Relaxed structures from a DFT study of interstitial H near the interface of amorphous Al2O3 on amorphous InGaZnO4

They can include metastable forms and reference structures, such as a clean host or a free molecule. Learned potentials proposed many of the starting structures, and made any amorphous part.

A periodic cell (Al52Ga20HIn20O158Zn20, charge +1), relaxed in r2SCAN:
271
Lattice="11 0 0 0 11 0 0 0 25.6374" pbc="T T T"
O 7.581 9.48 0.224
O 0.288 9.917 0.241
Ga 8.306 3.756 0.315
In 2.58 3.949 0.496
O 5.703 7.181 0.645
Zn 6.972 0.256 0.705
Zn 3.565 0.542 0.691
In 9.419 9.094 1.046
Ga 5.698 5.298 1.07
O 8.97 5.335 1.092
In 3.582 7.512 1.084
O 1.399 7.722 1.142
O 5.861 3.235 1.175
In 10.953 6.146 1.174
O 3.845 5.382 1.329
O 9.097 2.668 1.608
Zn 0 2.899 1.646
O 3.341 9.822 1.612
O 0.416 0.974 1.745
O 3.098 2.206 1.651
Zn 1.464 9.647 1.847
O 0.934 4.482 2.183
O 5.82 0.295 2.364
O 8.775 10.623 2.437
O 9.637 7.554 2.532
Ga 5.779 2.129 2.574
O 6.39 5.566 2.859
Zn 8.441 5.828 2.943
Ga 10.349 0.316 3.072
O 4.287 7.706 3.092
Ga 2.833 2.034 3.443
Zn 8.842 2.897 3.499
O 0.38 9.742 3.493
In 4.253 9.89 3.507
O 1.031 6.723 3.719
O 7.148 2.116 3.82
O 4.583 2.701 3.894
Zn 4.962 4.714 3.948
Ga 1.324 4.881 3.979
Ga 10.719 7.995 3.971
In 7.351 10.937 4.11
O 2.901 0.384 4.2
O 9.357 4.567 4.252
Zn 2.855 7.128 4.264
In 6.022 7.334 4.278
O 1.614 3.018 4.354
O 10.089 1.481 4.474
O 6.006 9.402 4.483
O 3.189 5.2 4.577
O 7.921 6.91 4.976
Zn 1.57 10.205 5.035
O 2.924 8.845 5.119
O 8.743 10.069 5.443
Ga 5.717 2.458 5.493
O 6.156 4.271 5.513
Zn 0.119 2.955 5.646
O 10.637 8.145 5.775
O 6.596 0.931 5.94
O 0.839 4.915 5.917
In 8.264 5.008 5.941
O 5.044 6.846 6.112
In 9.738 0.555 6.447
In 2.786 4.078 6.402
O 4.154 2.377 6.599
In 8.638 8.25 6.554
Zn 0.262 6.548 6.729
O 0.782 10.766 6.724
In 3.856 8.307 6.915
Zn 2.757 0.954 7.042
O 9.73 2.633 7.029
O 1.501 2.518 7.152
Zn 5.636 5.397 7.329
O 4.128 10.417 7.269
O 9.371 6.327 7.378
O 1.716 7.704 7.602
In 6.335 10.837 7.641
O 7.413 4.429 7.766
O 7.031 8.833 7.772
Ga 0.786 9.314 7.883
O 8.418 0.433 8.118
O 3.992 4.542 8.066
In 8.063 2.563 8.487
Ga 4.386 2.725 8.573
O 10.092 9.089 8.638
O 6.055 1.897 8.658
In 0.223 3.048 8.746
Zn 8.485 5.541 8.997
O 4.173 8.351 9.027
O 3.305 1.174 9.096
O 5.934 6.127 9.221
Ga 3.853 10.25 9.172
O 1.931 9.793 9.334
O 9.415 3.839 9.616
Zn 2.232 7.628 9.552
In 6.293 8.161 9.614
O 10.903 1.188 9.658
O 5.679 10.39 9.773
In 9.338 10.911 9.947
O 1.643 3.93 9.956
Zn 1.634 0.553 10.103
Ga 9.947 7.925 10.129
Ga 4.659 5.296 10.248
O 8.293 7.073 10.227
O 0.459 6.964 10.349
O 4.478 3.433 10.398
Zn 6.111 1.249 10.536
O 8.061 1.498 10.581
O 3.204 6.446 10.72
Ga 2.805 3.064 11.193
O 9.728 9.38 11.315
In 1.107 5.361 11.533
In 9.241 2.861 11.607
O 2.151 1.43 11.706
O 3.359 9.35 11.844
O 5.444 5.936 11.941
Zn 7.486 6.255 11.937
Ga 4.226 7.57 11.887
O 5.906 8.504 11.943
O 5.264 1.149 12.221
O 10.97 3.665 12.233
O 8.081 4.484 12.383
Zn 5.019 10.29 12.374
O 2.689 4.324 12.5
O 10.054 1.156 12.854
Ga 0.911 1.268 13.05
Ga 9.778 8.912 13.102
O 8.294 7.699 13.222
Zn 4.115 5.281 13.312
Ga 2.254 9.127 13.316
O 0.548 8.265 13.42
O 3.375 7.272 13.49
O 0.523 5.638 13.607
Ga 5.844 1.967 13.712
Ga 6.692 8.419 13.769
O 5.007 3.595 13.935
O 1.502 10.753 13.917
O 7.614 2.338 13.984
Al 0.176 3.981 14.008
Al 8.028 4.076 14.068
O 6.267 10.173 14.086
O 1.116 2.532 14.324
H 4.142 3.379 14.357
O 9.483 9.92 14.587
Al 0.624 6.967 14.658
In 9.271 1.064 14.829
O 9.584 3.795 14.831
O 7.419 5.469 15.001
O 3.09 9.201 15.064
O 5.755 7.579 15.228
Al 3.651 7.499 15.341
O 5.309 1.392 15.436
O 4.126 5.694 15.404
O 10.18 7.214 15.614
O 1.978 6.754 15.716
Al 1.945 10.424 15.659
Al 6.199 10.891 15.699
O 3.121 3.38 15.868
Al 5.816 5.682 15.864
Al 1.44 2.495 16.095
O 0.73 4.252 16.122
Al 2.475 5.04 16.126
Al 8.603 6.474 16.058
Al 9.825 8.963 16.056
O 7.846 0.261 16.247
O 2.28 0.976 16.327
O 8.176 8.24 16.342
O 10.576 1.86 16.44
O 0.466 9.646 16.38
Al 4.625 2.709 16.489
Al 9.901 3.566 16.673
O 5.79 4.056 16.747
O 5.526 9.721 16.809
Al 6.518 8.209 16.944
O 8.941 5.102 17.149
O 8.122 2.752 17.223
O 6.701 6.372 17.338
O 3.968 7.648 17.304
Al 7.327 4.253 17.612
O 2.734 10.128 17.698
Al 7.915 1.115 17.802
O 2.559 5.201 17.889
Al 4.199 9.29 17.882
O 4.299 1.914 17.994
O 1.558 2.56 18.081
Al 0.988 9.56 18.097
Al 2.637 1.018 18.182
Al 2.758 6.864 18.373
O 10.334 3.489 18.506
O 1.386 7.922 18.567
O 10.2 9.073 18.582
O 6.493 0.503 18.66
Al 10.906 1.773 18.682
Al 1.183 4.289 18.657
O 6.761 8.47 18.719
O 0.891 0.191 18.842
O 9.348 0.79 18.769
O 0.131 5.721 18.887
Al 7.225 6.756 19.147
Al 9.478 5.016 19.235
O 7.492 4.703 19.315
O 8.96 6.8 19.317
Al 10.71 7.411 19.282
Al 5.125 1.47 19.521
O 4.571 9.314 19.652
Al 9.495 10.28 19.68
Al 6.398 9.936 19.814
O 3.339 0.835 19.928
O 3.479 6.729 19.98
O 5.966 6.352 20.335
O 1.89 4.235 20.364
O 0.464 1.905 20.468
O 6.01 2.771 20.47
O 8.007 10.158 20.528
Al 0.998 0.185 20.738
Al 6.168 4.592 20.793
Al 4.875 7.733 20.769
O 5.587 0.316 20.905
O 2.059 9.723 20.852
O 9.789 4.687 20.96
O 0.117 7.447 21.011
Al 3.758 10.406 20.992
Al 2.968 5.458 21.085
O 10.46 10.367 21.104
Al 1.315 2.988 21.499
O 6.237 8.74 21.467
O 4.398 4.549 21.639
Al 6.62 1.633 21.841
Al 0.077 5.764 21.837
Al 1.666 8.158 21.787
O 3.641 8.28 22.012
O 1.852 6.28 22.178
Al 7.608 9.6 22.159
O 8.281 2.328 22.264
O 7.201 4.845 22.301
Al 8.88 4.181 22.405
O 1.025 0.457 22.549
O 2.71 2.447 22.512
O 0.466 3.98 22.654
O 3.881 10.922 22.786
Al 4.162 3.355 22.928
Al 10.624 10.237 22.891
O 7.005 0.088 23.027
O 9.079 9.07 23.009
O 5.625 2.378 23.14
O 9.799 5.927 23.105
Al 2.489 0.851 23.327
O 0.778 8.847 23.285
O 5.037 6.443 23.565
Al 4.16 7.915 23.642
Al 6.588 5.758 23.704
Al 9.293 7.452 23.776
Al 5.366 10.831 23.768
Al 8.722 1.719 23.888
O 10.018 0.533 24.2
O 9.328 3.538 24.213
O 7.59 7.161 24.197
Al 0.111 3.946 24.346
O 5.376 9.121 24.259
O 4.075 3.478 24.693
O 2.843 8.046 24.774
O 2.162 0.538 24.986
Al 5.729 2.643 25.03
Al 1.058 8.392 25.023
O 6.701 4.606 25.09
O 7.518 1.953 25.193
O 1.006 5.163 25.222
O 10.28 7.662 25.24
Al 6.572 8.22 25.207
O 5.214 0.811 25.253
O 0.605 2.587 25.353
Al 0.456 0.752 25.513

A periodic cell (Al52Ga20HIn20O158Zn20, charge -1), relaxed in r2SCAN:
271
Lattice="11 0 0 0 11 0 0 0 25.6374" pbc="T T T"
O 7.603 9.483 0.239
Ga 8.316 3.747 0.332
O 0.303 9.92 0.257
In 2.589 3.944 0.506
Zn 6.941 0.246 0.679
Zn 3.583 0.534 0.691
O 5.741 7.187 0.678
Ga 5.714 5.296 1.095
O 8.995 5.319 1.109
In 3.606 7.513 1.081
O 1.417 7.718 1.134
In 9.439 9.094 1.078
O 5.87 3.216 1.191
In 10.975 6.14 1.175
O 3.858 5.387 1.314
O 3.104 2.196 1.643
O 9.092 2.649 1.623
O 3.378 9.794 1.586
Zn 10.994 2.883 1.657
O 0.42 0.964 1.766
Zn 1.503 9.642 1.85
O 0.952 4.454 2.177
O 5.821 0.275 2.329
O 9.679 7.526 2.532
O 8.84 10.568 2.527
Ga 5.833 2.096 2.589
O 6.416 5.534 2.878
Zn 8.473 5.795 2.974
Ga 10.412 0.291 3.142
O 4.345 7.687 3.088
Ga 2.871 2.006 3.44
Zn 8.886 2.834 3.538
O 0.441 9.705 3.499
In 4.325 9.868 3.478
O 1.098 6.688 3.68
O 7.193 2.041 3.832
O 4.623 2.654 3.902
Zn 5.017 4.673 4
Ga 1.353 4.843 3.973
Ga 10.783 7.949 3.961
O 2.934 0.331 4.132
In 7.455 10.913 4.208
O 9.371 4.522 4.26
Zn 2.92 7.085 4.265
In 6.079 7.315 4.3
O 1.64 2.971 4.353
O 6.085 9.384 4.447
O 10.115 1.435 4.546
O 3.221 5.151 4.561
O 7.972 6.876 4.994
Zn 1.643 10.16 5.034
O 2.997 8.807 5.107
Ga 5.708 2.393 5.541
O 6.193 4.191 5.537
O 8.807 10.083 5.604
Zn 0.124 2.894 5.662
O 10.694 8.084 5.749
O 0.85 4.874 5.881
O 6.625 0.894 5.99
In 8.297 4.967 5.968
O 5.064 6.778 6.094
In 2.785 4.022 6.386
O 4.122 2.309 6.587
In 8.733 8.217 6.639
In 9.816 0.507 6.696
Zn 0.313 6.503 6.739
O 0.885 10.72 6.728
In 3.91 8.266 6.92
Zn 2.739 0.892 7.086
O 9.708 2.622 7.061
O 1.485 2.509 7.181
O 4.164 10.366 7.283
Zn 5.646 5.366 7.373
O 9.432 6.244 7.373
O 1.781 7.633 7.586
O 7.01 8.74 7.734
In 6.411 10.779 7.694
O 7.421 4.436 7.796
Ga 0.839 9.242 7.871
O 3.985 4.49 8.036
O 8.44 0.396 8.326
In 8.047 2.563 8.527
O 10.121 8.925 8.46
O 6.029 1.883 8.647
Ga 4.355 2.688 8.588
In 0.215 3.064 8.791
Zn 8.522 5.539 9.023
O 4.189 8.287 9.02
O 3.316 1.112 9.082
Ga 3.879 10.177 9.19
O 5.91 6.075 9.266
O 1.946 9.729 9.338
O 10.954 1.065 9.388
Zn 2.232 7.584 9.573
In 6.292 8.122 9.621
O 9.426 3.863 9.653
O 5.714 10.326 9.757
O 1.586 3.972 10.018
Zn 1.653 0.521 10.056
Ga 9.937 7.969 10.061
O 8.28 7.112 10.186
Ga 4.624 5.271 10.295
In 9.38 0.194 10.365
O 4.4 3.41 10.405
O 0.423 6.97 10.366
Zn 6.064 1.227 10.512
O 7.978 1.712 10.589
O 3.171 6.411 10.736
Ga 2.742 3.11 11.259
O 9.771 9.394 11.272
O 2.09 1.448 11.647
In 0.999 5.389 11.622
In 9.073 3.042 11.73
O 3.411 9.313 11.809
O 5.354 5.823 12.002
Zn 7.428 6.396 11.953
Ga 4.213 7.438 11.979
O 5.928 8.353 11.979
O 5.43 1.012 12.214
O 10.916 3.628 12.306
Zn 5.05 10.215 12.414
O 10.021 1.03 12.532
O 8.136 4.725 12.457
O 2.596 4.375 12.568
Ga 0.844 1.242 12.968
Ga 9.804 8.974 13.091
H 4.207 2.823 13.223
O 8.331 7.806 13.202
Ga 2.289 9.083 13.297
Zn 4.253 4.773 13.408
O 0.524 8.279 13.444
O 3.237 7.348 13.507
Ga 5.657 2.231 13.614
O 7.612 2.321 13.637
O 0.313 5.653 13.664
Ga 6.725 8.402 13.839
O 1.506 10.74 13.824
Al 0.048 3.972 14.108
Al 7.779 4.154 14.093
O 6.247 10.128 14.111
O 5.956 4.165 14.273
O 0.864 2.397 14.352
O 9.506 10.057 14.544
In 9.165 1.202 14.683
Al 0.557 6.991 14.698
O 9.406 3.62 14.866
O 7.639 5.658 15.107
O 3.069 9.227 15.107
O 5.735 7.528 15.218
Al 3.618 7.485 15.322
O 5.346 1.521 15.381
O 4.073 5.686 15.35
Al 5.848 5.513 15.577
Al 1.896 10.462 15.571
O 1.933 6.764 15.729
O 10.181 7.335 15.729
Al 6.171 10.974 15.65
O 3.056 3.382 15.846
O 0.663 4.253 16.001
Al 9.792 9.09 16.031
Al 1.392 2.494 16.089
Al 2.45 5.043 16.077
O 7.819 0.398 16.191
Al 8.619 6.59 16.241
O 2.245 0.976 16.308
O 8.14 8.39 16.345
Al 4.602 2.785 16.445
O 0.446 9.732 16.373
O 10.547 1.876 16.575
Al 9.807 3.557 16.717
O 5.522 9.769 16.782
O 5.717 4.152 16.863
Al 6.468 8.2 16.919
O 8.066 2.868 17.286
O 9.016 5.154 17.255
O 3.971 7.674 17.296
O 6.831 6.408 17.381
Al 7.282 4.42 17.638
Al 7.898 1.195 17.774
O 2.739 10.18 17.765
O 4.299 1.932 17.945
O 2.499 5.216 17.853
Al 4.195 9.327 17.851
O 1.568 2.59 18.067
Al 0.991 9.606 18.075
Al 2.643 1.052 18.152
Al 2.739 6.879 18.331
O 10.362 3.533 18.538
O 6.493 0.55 18.65
Al 10.891 1.792 18.605
O 1.385 7.963 18.552
O 10.211 9.123 18.599
Al 1.178 4.298 18.691
O 6.715 8.512 18.716
O 0.865 0.22 18.848
O 9.307 0.838 18.776
O 0.165 5.761 18.98
Al 9.486 5.064 19.225
Al 7.236 6.824 19.17
O 8.976 6.867 19.339
Al 10.725 7.468 19.295
O 7.496 4.768 19.37
Al 5.126 1.533 19.483
O 4.558 9.365 19.651
Al 9.491 10.331 19.672
Al 6.389 9.991 19.784
O 3.34 0.917 19.918
O 3.473 6.746 19.944
O 1.93 4.231 20.37
O 5.969 6.411 20.363
O 0.462 1.936 20.455
O 6.003 2.82 20.469
O 7.999 10.166 20.513
Al 0.98 0.225 20.728
Al 4.856 7.783 20.739
Al 6.187 4.645 20.792
O 5.584 0.371 20.889
O 2.073 9.777 20.877
O 9.778 4.73 20.965
O 0.116 7.516 21.032
Al 3.762 10.494 20.952
Al 2.975 5.487 21.07
O 10.442 10.411 21.113
Al 1.322 2.998 21.496
O 6.205 8.788 21.488
O 4.406 4.597 21.658
Al 6.614 1.674 21.825
Al 0.067 5.803 21.812
Al 1.678 8.19 21.79
O 3.625 8.235 22.019
Al 7.605 9.62 22.142
O 1.835 6.288 22.158
O 8.283 2.348 22.264
O 7.21 4.866 22.321
Al 8.892 4.2 22.406
O 2.719 2.466 22.527
O 1.017 0.494 22.554
O 0.451 3.977 22.65
O 3.884 10.933 22.771
Al 4.168 3.386 22.93
Al 10.624 10.26 22.89
O 7.008 0.11 23.017
O 9.073 9.086 23.007
O 5.634 2.411 23.14
O 9.815 5.951 23.113
Al 2.491 0.862 23.325
O 0.785 8.878 23.296
O 5.049 6.443 23.645
Al 4.171 7.913 23.643
Al 6.603 5.761 23.731
Al 5.37 10.829 23.744
Al 9.302 7.473 23.779
Al 8.72 1.726 23.884
O 10.015 0.537 24.21
O 9.33 3.545 24.222
O 7.606 7.167 24.213
Al 0.117 3.941 24.343
O 5.385 9.127 24.269
O 4.084 3.486 24.7
O 2.852 8.054 24.771
O 2.17 0.54 24.987
Al 5.733 2.65 25.034
Al 1.068 8.402 25.026
O 6.715 4.605 25.116
O 5.213 0.815 25.226
O 7.519 1.952 25.192
O 1.018 5.155 25.221
O 10.288 7.674 25.246
Al 6.585 8.224 25.218
O 0.601 2.582 25.361
Al 0.464 0.75 25.526

A periodic cell (Al52Ga20HIn20O158Zn20, charge -1), relaxed in r2SCAN:
271
Lattice="11 0 0 0 11 0 0 0 25.6374" pbc="T T T"
O 0.293 9.903 0.246
Ga 8.293 3.721 0.312
O 7.585 9.463 0.252
In 2.57 3.938 0.488
Zn 6.902 0.227 0.645
Zn 3.562 0.526 0.681
O 5.723 7.166 0.666
Ga 5.701 5.282 1.089
O 8.973 5.299 1.08
In 3.593 7.499 1.084
O 1.4 7.697 1.128
In 9.427 9.081 1.09
O 5.859 3.208 1.18
In 10.951 6.123 1.152
O 3.845 5.373 1.309
O 3.091 2.196 1.626
O 9.069 2.639 1.621
Zn 10.974 2.876 1.639
O 3.372 9.778 1.574
O 0.404 0.957 1.751
Zn 1.498 9.625 1.833
O 0.925 4.455 2.172
O 5.804 0.269 2.303
O 9.682 7.498 2.543
Ga 5.841 2.081 2.574
O 8.855 10.535 2.563
O 6.427 5.534 2.87
Zn 8.475 5.764 2.949
Ga 10.429 0.281 3.146
O 4.362 7.689 3.087
Ga 2.892 2.007 3.424
Zn 8.881 2.823 3.537
O 0.46 9.696 3.5
In 4.353 9.871 3.453
O 1.141 6.707 3.692
O 7.189 2.018 3.837
O 4.642 2.659 3.888
Zn 5.048 4.667 4.004
Ga 1.381 4.86 3.95
Ga 10.798 7.938 3.961
O 2.953 0.33 4.108
In 7.496 10.898 4.25
O 1.675 2.987 4.339
O 9.358 4.517 4.255
Zn 2.955 7.106 4.301
In 6.1 7.318 4.302
O 6.11 9.386 4.434
O 10.126 1.437 4.541
O 3.252 5.165 4.543
O 7.978 6.895 5.046
Zn 1.675 10.155 5.021
O 3.057 8.83 5.132
Ga 5.76 2.376 5.514
O 6.229 4.183 5.542
Zn 0.13 2.901 5.625
O 8.847 10.09 5.657
O 10.718 8.079 5.751
O 0.865 4.873 5.859
O 6.662 0.879 6.012
In 8.314 4.977 5.979
O 5.102 6.802 6.114
In 2.809 4.002 6.329
O 4.158 2.285 6.549
In 9.863 0.514 6.742
Zn 0.354 6.504 6.729
In 8.763 8.222 6.677
O 0.927 10.716 6.722
In 3.975 8.301 6.95
Zn 2.764 0.889 7.095
O 1.508 2.494 7.13
O 9.731 2.635 7.059
O 4.208 10.395 7.341
Zn 5.669 5.387 7.394
O 9.475 6.24 7.384
O 1.842 7.64 7.574
O 7.455 4.451 7.824
O 7.054 8.787 7.82
In 6.437 10.823 7.763
Ga 0.882 9.236 7.86
O 4.001 4.49 7.965
O 8.474 0.418 8.369
Ga 4.418 2.714 8.498
O 10.171 8.905 8.46
O 6.079 1.894 8.62
In 8.091 2.581 8.556
In 0.274 3.065 8.744
Zn 8.584 5.534 9.032
O 3.332 1.187 9.1
O 4.245 8.329 9.066
Ga 3.902 10.216 9.246
O 10.977 1.063 9.33
O 5.932 6.101 9.28
O 1.978 9.747 9.331
Zn 2.288 7.577 9.549
O 9.517 3.857 9.666
In 6.34 8.137 9.684
O 5.698 10.436 9.875
O 1.685 3.948 9.958
Zn 1.646 0.522 10.061
Ga 10.008 7.938 10.062
O 8.344 7.075 10.222
O 4.57 3.411 10.334
O 0.509 6.944 10.331
In 9.405 0.217 10.38
Ga 4.73 5.282 10.387
Zn 6.04 1.396 10.561
O 7.973 1.762 10.643
O 3.236 6.422 10.748
Ga 2.882 3.026 11.099
O 9.726 9.367 11.244
O 2.19 1.428 11.642
In 1.212 5.361 11.59
In 9.256 3.023 11.721
O 3.416 9.404 11.783
O 5.469 5.942 12.037
Zn 7.569 6.339 12
Ga 4.235 7.529 11.962
O 5.911 8.49 11.965
O 5.258 1.243 12.283
O 0.167 3.511 12.304
Zn 5.054 10.349 12.338
O 10.111 1.01 12.353
O 2.909 4.283 12.408
O 8.186 4.613 12.454
Ga 0.871 1.387 12.92
Ga 9.787 8.974 13.055
O 8.295 7.804 13.224
Ga 2.28 9.185 13.253
Zn 4.379 4.864 13.432
O 0.068 5.77 13.38
O 0.54 8.361 13.365
O 3.215 7.397 13.453
Ga 6.015 2.019 13.729
O 7.89 2.201 13.822
Ga 6.674 8.453 13.797
O 1.488 10.834 13.804
O 5.931 3.826 13.981
Al 0.135 4.073 14.055
Al 7.799 4.096 14.101
O 6.255 10.211 14.081
H 1.725 4.574 14.399
O 0.597 2.324 14.48
Al 0.558 6.988 14.506
O 9.495 10.012 14.543
In 9.39 1.125 14.867
O 9.484 3.904 14.9
O 7.433 5.605 15.056
O 3.026 9.259 15.071
O 5.707 7.618 15.217
O 4.092 5.692 15.28
Al 3.542 7.508 15.284
O 5.351 1.464 15.408
Al 1.835 10.471 15.54
O 1.877 6.763 15.616
O 10.181 7.279 15.569
Al 6.196 10.93 15.699
Al 5.776 5.716 15.832
O 3.004 3.308 15.878
Al 2.358 4.996 15.925
Al 8.652 6.489 16.031
Al 9.786 9.007 16.017
Al 1.317 2.466 16.185
O 7.844 0.286 16.255
O 2.171 0.945 16.34
O 8.156 8.25 16.335
Al 4.553 2.744 16.444
O 0.411 9.707 16.36
O 0.58 4.184 16.458
O 10.443 1.833 16.635
Al 9.784 3.582 16.744
O 5.688 4.112 16.769
O 5.503 9.748 16.799
Al 6.487 8.217 16.931
O 8.007 2.812 17.243
O 8.872 5.163 17.221
O 3.888 7.678 17.233
O 6.578 6.398 17.385
Al 7.224 4.334 17.625
O 2.515 5.227 17.747
Al 7.88 1.152 17.802
Al 4.155 9.303 17.844
O 2.702 10.16 17.794
O 4.26 1.897 17.95
O 1.498 2.513 18.137
Al 0.953 9.582 18.073
Al 2.593 1.015 18.185
Al 2.695 6.859 18.289
Al 1.091 4.319 18.451
O 1.333 7.934 18.528
O 10.215 3.486 18.59
O 10.151 9.082 18.566
O 6.455 0.521 18.657
Al 10.825 1.781 18.71
O 6.724 8.5 18.713
O 9.257 0.814 18.841
O 0.797 0.172 18.882
O 0.066 5.745 18.86
Al 9.423 5.04 19.241
Al 7.17 6.784 19.154
O 7.416 4.738 19.341
Al 10.663 7.428 19.264
O 8.902 6.829 19.367
Al 5.086 1.495 19.488
O 4.539 9.331 19.639
Al 9.461 10.28 19.679
Al 6.362 9.962 19.793
O 3.308 0.879 19.932
O 3.433 6.743 19.907
O 1.837 4.254 20.268
O 5.92 6.387 20.362
O 0.403 1.884 20.512
O 5.964 2.789 20.46
O 7.968 10.134 20.526
Al 4.815 7.756 20.735
Al 0.938 0.172 20.753
Al 6.126 4.618 20.784
O 5.553 0.337 20.895
O 2.041 9.732 20.869
O 9.737 4.717 20.972
Al 2.915 5.46 20.997
O 0.088 7.458 20.996
Al 3.728 10.447 20.957
O 10.409 10.339 21.124
Al 1.299 3.024 21.424
O 6.168 8.761 21.489
O 4.345 4.567 21.613
Al 6.579 1.647 21.817
Al 0.045 5.768 21.813
Al 1.643 8.145 21.771
O 3.598 8.222 22.012
O 1.822 6.263 22.135
Al 7.57 9.588 22.15
O 8.246 2.323 22.251
O 7.166 4.842 22.305
Al 8.844 4.17 22.396
O 2.674 2.446 22.483
O 0.988 0.411 22.576
O 0.454 3.978 22.625
O 3.849 10.912 22.77
Al 4.121 3.367 22.902
Al 10.59 10.207 22.901
O 6.979 0.088 23.019
O 9.035 9.057 23.023
O 5.596 2.401 23.121
O 9.803 5.926 23.126
Al 2.457 0.852 23.311
O 0.739 8.806 23.288
O 5.016 6.416 23.625
Al 4.147 7.891 23.634
Al 6.571 5.743 23.717
Al 5.337 10.808 23.734
Al 9.281 7.445 23.786
Al 8.693 1.697 23.867
O 9.981 0.509 24.211
O 9.308 3.52 24.194
O 7.579 7.141 24.208
Al 0.095 3.932 24.314
O 5.366 9.106 24.265
O 4.048 3.471 24.675
O 2.835 8.039 24.77
O 2.151 0.548 24.981
Al 5.706 2.647 25.011
Al 1.05 8.375 25.021
O 6.688 4.581 25.095
O 5.188 0.806 25.209
O 7.495 1.94 25.177
O 0.999 5.139 25.204
Al 6.57 8.207 25.215
O 0.564 2.573 25.344
O 10.258 7.658 25.26
Al 0.441 0.738 25.511
